Relaxed structures from a DFT study of rutile TiO2; (110) film clamped to the lattice of SnO2

They can include metastable forms, forms that only their symmetry keeps from distorting, and reference structures, such as a clean host or a free molecule. Many lattices were held, and may come from another functional. Learned potentials proposed many of the starting structures, and made any amorphous part.

A crystal, started in the rutile structure (TiO2), loosely relaxed in PBEsol while clamped as a (110) film:
{"group": "Cc", "cell": {"a": 14.302, "b": 6.744, "c": 6.29, "beta": 116.08}, "sites": [["O", "4a", 0.1157, 0.0579, 0.3544], ["O", "4a", 0.1406, 0.4495, 0.3788], ["O", "4a", 0.2472, 0.2409, 0.7887], ["O", "4a", 0.2494, 0.24, 0.1833], ["O", "4a", 0.3693, 0.0654, 0.6112], ["O", "4a", 0.3867, 0.4698, 0.6296], ["O", "4a", 0.4977, 0.229, 0.4379], ["O", "4a", 0.4996, 0.2307, 0.0458], ["Ti", "4a", 0.1405, 0.2811, 0.874], ["Ti", "4a", 0.2275, 0.219, 0.4641], ["Ti", "4a", 0.3905, 0.2198, 0.1384], ["Ti", "4a", 0.4785, 0.2802, 0.723]]}

A crystal, started in the rutile structure (TiO2), loosely relaxed in PBEsol while clamped as a (110) film:
{"group": "Cmm2", "cell": {"a": 6.309, "b": 6.744, "c": 3.211}, "sites": [["O", "4d", 0.1991, 0.5, 0.9637], ["O", "4e", 0, 0.2032, 0.463], ["Ti", "2a", 0, 0, 0.0896], ["Ti", "2b", 0, 0.5, 0.5481]]}

A crystal, started in the rutile structure (TiO2), relaxed in PBEsol while clamped as a (110) film:
{"group": "Ima2", "cell": {"a": 6.297, "b": 6.744, "c": 12.845}, "sites": [["O", "4b", 0.25, 0.0337, 0.1378], ["O", "4b", 0.25, 0.0442, 0.8906], ["O", "4b", 0.25, 0.053, 0.3751], ["O", "4b", 0.25, 0.0592, 0.6283], ["O", "8c", 0.051, 0.7397, 0.2577], ["O", "8c", 0.0516, 0.7408, 0.0072], ["Ti", "4b", 0.25, 0.2315, 0.2281], ["Ti", "4b", 0.25, 0.2373, 0.4773], ["Ti", "4b", 0.25, 0.7307, 0.1125], ["Ti", "4b", 0.25, 0.735, 0.3627]]}

A crystal, started in the rutile structure (TiO2), loosely relaxed in PBEsol while clamped as a (110) film:
{"group": "C2", "cell": {"a": 9.22, "b": 12.845, "c": 6.29, "beta": 132.99}, "sites": [["O", "4c", 0.0302, 0.3508, 0.2811], ["O", "4c", 0.0505, 0.5969, 0.2992], ["O", "4c", 0.0579, 0.1219, 0.3088], ["O", "4c", 0.0653, 0.8682, 0.3145], ["O", "4c", 0.2296, 0.7393, 0.7816], ["O", "4c", 0.23, 0.7385, 0.1759], ["O", "4c", 0.2402, 0.9901, 0.1863], ["O", "4c", 0.2406, 0.9884, 0.7943], ["Ti", "4c", 0.2189, 0.5967, 0.9712], ["Ti", "4c", 0.2189, 0.01, 0.4678], ["Ti", "4c", 0.2196, 0.259, 0.471], ["Ti", "4c", 0.2197, 0.8467, 0.9678]]}

A crystal, started in the rutile structure (TiO2), relaxed in r2SCAN+rVV10 while clamped as a (110) film:
{"group": "Ima2", "cell": {"a": 6.293, "b": 6.713, "c": 12.803}, "sites": [["O", "4b", 0.25, 0.0366, 0.1366], ["O", "4b", 0.25, 0.0463, 0.8894], ["O", "4b", 0.25, 0.0552, 0.3741], ["O", "4b", 0.25, 0.0598, 0.6267], ["O", "8c", 0.0523, 0.7385, 0.2563], ["O", "8c", 0.053, 0.7413, 0.006], ["Ti", "4b", 0.25, 0.2283, 0.2311], ["Ti", "4b", 0.25, 0.2347, 0.4802], ["Ti", "4b", 0.25, 0.7285, 0.1147], ["Ti", "4b", 0.25, 0.7305, 0.3648]]}

A crystal, started in the rutile structure (TiO2), relaxed in LDA while clamped as a (110) film:
{"group": "Ima2", "cell": {"a": 6.223, "b": 6.681, "c": 12.767}, "sites": [["O", "4b", 0.25, 0.0324, 0.1374], ["O", "4b", 0.25, 0.0452, 0.8902], ["O", "4b", 0.25, 0.0516, 0.3742], ["O", "4b", 0.25, 0.0601, 0.6276], ["O", "8c", 0.0515, 0.739, 0.2571], ["O", "8c", 0.0523, 0.7407, 0.0066], ["Ti", "4b", 0.25, 0.2312, 0.2288], ["Ti", "4b", 0.25, 0.2353, 0.4779], ["Ti", "4b", 0.25, 0.7316, 0.1142], ["Ti", "4b", 0.25, 0.7347, 0.3644]]}
